Relaxed structures: I4/mmm Ca2ZnN2(001) on I41/a SrZnF4(001)

5 cells of Ca2ZnN2(001) on 2 of SrZnF4(001), with [120] along [110]; the film is strained by −3.7% and −3.7% in the plane and +1.5% along its normal. The learned potential PET-MAD placed the film on the substrate, for up to three pairs of terminations. DFT then relaxed up to 6 Å on each side of the interface, with the rest of the substrate held and the rest of the film rigid, and the same atoms of each slab alone.

The interface (40 Ca, 56 F, 40 N, 14 Sr and 34 Zn atoms), relaxed in r2SCAN+rVV10:
184
Lattice="5.4266 5.4266 0 -5.4266 5.4266 0 0 0 57.6" pbc="T T F"
F -1.057 1.279 6.524
F 1.059 4.148 6.526
F -1.057 6.706 6.524
F 1.059 9.575 6.526
Zn -0.002 5.426 7.423
Zn 5.425 5.426 7.423
Sr 2.713 2.712 7.478
Sr 2.713 8.139 7.478
F -1.367 4.487 8.431
F 4.059 4.487 8.431
F -4.049 6.354 8.422
F 1.378 6.354 8.422
F -1.389 1.826 9.391
F 1.401 3.589 9.396
F -1.389 7.252 9.391
F 1.401 9.016 9.396
Zn 0 2.714 10.367
Sr -2.714 5.425 10.353
Sr 2.713 5.425 10.353
Zn 0 8.14 10.367
F 0.899 1.335 11.354
F -0.897 4.092 11.355
F 0.899 6.761 11.354
F -0.897 9.519 11.355
F -3.623 4.079 12.254
F 1.803 4.079 12.254
F -1.803 6.774 12.254
F 3.623 6.774 12.254
Sr 0 0 13.257
Zn -2.713 2.713 13.257
Zn 2.713 2.713 13.257
Sr 0 5.427 13.257
F 1.348 1.803 14.259
F -1.348 3.623 14.259
F 1.348 7.23 14.259
F -1.348 9.05 14.259
F -4.079 4.517 15.142
F 1.348 4.517 15.142
F -1.348 6.337 15.142
F 4.079 6.337 15.142
Sr 0 2.713 16.144
Zn -2.713 5.427 16.144
Zn 2.713 5.427 16.144
Sr 0 8.14 16.144
F -1.803 4.061 17.147
F 3.623 4.061 17.147
F -3.623 6.792 17.147
F 1.803 6.792 17.147
F -0.91 1.366 18.029
F 0.91 4.061 18.029
F -0.91 6.792 18.029
F 0.91 9.488 18.029
Zn 0 0 19.032
Sr -2.713 2.713 19.032
Sr 2.713 2.713 19.032
Zn 0 5.427 19.032
F -1.366 4.517 20.034
F 4.061 4.517 20.034
F -4.061 6.337 20.034
F 1.366 6.337 20.034
F 1.261 3.688 20.776
F -1.329 1.77 20.909
F -1.344 7.246 20.955
F 1.298 9.032 20.982
Sr 2.661 5.429 21.827
Zn -0.061 2.882 21.912
Sr -2.761 5.441 21.939
Zn -0.06 8.159 22.073
F 0.871 1.476 22.896
F -1.534 3.524 22.999
F 1.116 6.926 23.003
F -1.058 9.574 22.952
F 1.218 4.028 23.38
F -1.771 6.95 23.705
F -3.816 4.485 23.894
Zn 2.046 2.391 24.327
Zn -2.603 3.344 24.813
Sr 0.829 5.786 25.233
F 3.259 6.89 25.193
Sr -0.457 10.332 25.235
F 2.653 3.904 25.466
F 1.193 1.252 25.631
F -1.176 4.392 25.624
F 0.799 8.197 25.584
Ca 3.511 7.067 27.696
Ca 2.418 3.702 27.761
N 4.617 4.89 27.814
N 1.308 5.884 27.817
Ca -4.02 6.027 27.846
Ca 0.274 8.105 27.837
Ca -0.928 4.781 27.906
N 0.232 2.679 28.236
N -3.053 3.751 28.182
N -1.865 7.032 28.2
Zn 4.593 4.887 29.696
Zn 1.328 5.902 29.7
Zn 0.229 2.679 30.024
Zn -3.034 3.755 29.984
Zn -1.907 7.03 29.998
N 4.582 4.848 31.527
N 1.311 5.942 31.531
N 0.233 2.681 31.841
N -3.017 3.761 31.803
N -1.943 7.029 31.816
Ca 2.404 3.771 31.937
Ca 3.489 7.017 31.935
Ca 0.233 8.109 31.936
Ca -0.852 4.852 31.982
Ca -4.107 5.938 31.978
Ca 0.233 2.682 34.179
Ca -3.023 3.767 34.179
Ca 4.574 4.852 34.179
Ca 1.318 5.938 34.179
Ca -1.938 7.023 34.179
N 2.404 3.767 34.417
N -0.852 4.852 34.417
N -4.108 5.937 34.417
N 3.49 7.023 34.417
N 0.233 8.108 34.417
Zn 2.404 3.766 36.244
Zn -0.852 4.851 36.244
Zn -4.108 5.937 36.244
Zn 3.489 7.022 36.244
Zn 0.233 8.107 36.244
N 2.404 3.767 38.072
N -0.852 4.852 38.072
N -4.108 5.938 38.072
N 3.489 7.023 38.072
N 0.233 8.108 38.072
Ca 0.233 2.681 38.309
Ca -3.023 3.767 38.309
Ca 4.574 4.852 38.309
Ca 1.319 5.937 38.309
Ca -1.938 7.023 38.309
Ca 2.404 3.767 40.537
Ca -0.852 4.852 40.537
Ca -4.108 5.938 40.537
Ca 3.489 7.023 40.537
Ca 0.233 8.108 40.537
N 0.234 2.681 40.776
N -3.022 3.767 40.776
N 4.575 4.852 40.776
N 1.319 5.937 40.776
N -1.937 7.023 40.776
Zn 0.233 2.681 42.603
Zn -3.023 3.766 42.603
Zn 4.574 4.851 42.603
Zn 1.318 5.937 42.603
Zn -1.938 7.022 42.603
N 0.234 2.682 44.43
N -3.022 3.767 44.43
N 4.575 4.852 44.43
N 1.319 5.938 44.43
N -1.937 7.023 44.43
Ca 2.404 3.767 44.667
Ca -0.852 4.852 44.667
Ca -4.108 5.937 44.667
Ca 3.489 7.023 44.667
Ca 0.233 8.108 44.667
Ca 0.231 2.68 46.877
Ca -3.025 3.766 46.877
Ca 4.572 4.851 46.877
Ca 1.316 5.936 46.877
Ca -1.94 7.022 46.877
N 2.403 3.765 47.1
N -0.853 4.85 47.1
N -4.109 5.935 47.1
N 3.489 7.021 47.1
N 0.233 8.106 47.1
Zn 2.403 3.768 48.922
Zn -0.853 4.854 48.922
Zn -4.109 5.939 48.922
Zn 3.489 7.024 48.922
Zn 0.233 8.11 48.922
N 2.403 3.77 50.746
N -0.853 4.856 50.746
N -4.109 5.941 50.746
N 3.488 7.027 50.746
N 0.232 8.112 50.746
Ca 0.233 2.685 51.039
Ca -3.023 3.77 51.039
Ca 4.574 4.856 51.039
Ca 1.318 5.941 51.039
Ca -1.938 7.027 51.039

The strained slab of I4/mmm Ca2ZnN2(001) alone (40 Ca, 40 N and 20 Zn atoms), relaxed in r2SCAN+rVV10:
100
Lattice="5.4266 5.4266 0 -5.4266 5.4266 0 0 0 38.4" pbc="T T F"
Ca 2.374 3.778 7.596
Ca -0.882 4.864 7.596
Ca -4.138 5.949 7.596
Ca 3.46 7.034 7.596
Ca 0.203 8.12 7.596
N 0.203 2.693 7.859
N -3.053 3.779 7.859
N 4.545 4.864 7.859
N 1.289 5.949 7.859
N -1.967 7.035 7.859
Zn 0.205 2.691 9.685
Zn -3.051 3.776 9.686
Zn 4.546 4.861 9.685
Zn 1.29 5.947 9.685
Zn -1.966 7.032 9.686
N 0.206 2.688 11.508
N -3.05 3.773 11.508
N 4.547 4.859 11.508
N 1.291 5.944 11.508
N -1.965 7.029 11.508
Ca 2.376 3.773 11.75
Ca -4.136 5.944 11.75
Ca 3.461 7.029 11.75
Ca 0.205 8.115 11.75
Ca -0.88 4.859 11.75
Ca 0.205 2.688 13.954
Ca -3.05 3.773 13.954
Ca 4.547 4.858 13.954
Ca 1.291 5.944 13.954
Ca -1.965 7.029 13.954
N 2.377 3.773 14.193
N -0.879 4.858 14.193
N -4.135 5.944 14.193
N 3.462 7.029 14.193
N 0.206 8.114 14.193
Zn 2.376 3.772 16.02
Zn -0.88 4.858 16.02
Zn -4.136 5.943 16.02
Zn 3.462 7.028 16.02
Zn 0.206 8.114 16.02
N 2.377 3.773 17.847
N -0.879 4.859 17.847
N -4.135 5.944 17.847
N 3.462 7.029 17.847
N 0.206 8.115 17.847
Ca 0.206 2.688 18.084
Ca -3.05 3.773 18.084
Ca 4.547 4.858 18.084
Ca 1.291 5.944 18.084
Ca -1.965 7.029 18.084
Ca 2.376 3.773 20.313
Ca -0.88 4.859 20.313
Ca -4.136 5.944 20.313
Ca 3.461 7.029 20.313
Ca 0.206 8.114 20.313
N 0.206 2.688 20.551
N -3.05 3.773 20.551
N 4.547 4.858 20.551
N 1.291 5.944 20.551
N -1.965 7.029 20.551
Zn 0.206 2.687 22.378
Zn -3.05 3.772 22.378
Zn 4.547 4.858 22.378
Zn 1.291 5.943 22.378
Zn -1.965 7.028 22.378
N 0.206 2.688 24.206
N -3.05 3.773 24.206
N 4.547 4.859 24.206
N 1.291 5.944 24.206
N -1.965 7.029 24.206
Ca 2.376 3.773 24.443
Ca -0.88 4.858 24.443
Ca -4.136 5.944 24.443
Ca 3.462 7.029 24.443
Ca 0.206 8.114 24.443
Ca 0.203 2.687 26.652
Ca -3.053 3.772 26.652
Ca 4.544 4.857 26.652
Ca 1.288 5.943 26.652
Ca -1.968 7.028 26.652
N 2.376 3.771 26.875
N -0.88 4.856 26.875
N -4.136 5.942 26.875
N 3.461 7.027 26.875
N 0.205 8.112 26.875
Zn 2.376 3.775 28.697
Zn -0.88 4.86 28.697
Zn -4.136 5.945 28.697
Zn 3.461 7.031 28.697
Zn 0.205 8.116 28.697
N 2.376 3.777 30.521
N -0.88 4.862 30.521
N -4.136 5.947 30.521
N 3.461 7.033 30.521
N 0.205 8.118 30.521
Ca 0.205 2.692 30.815
Ca -3.05 3.777 30.815
Ca 4.547 4.862 30.815
Ca 1.291 5.947 30.815
Ca -1.965 7.033 30.815
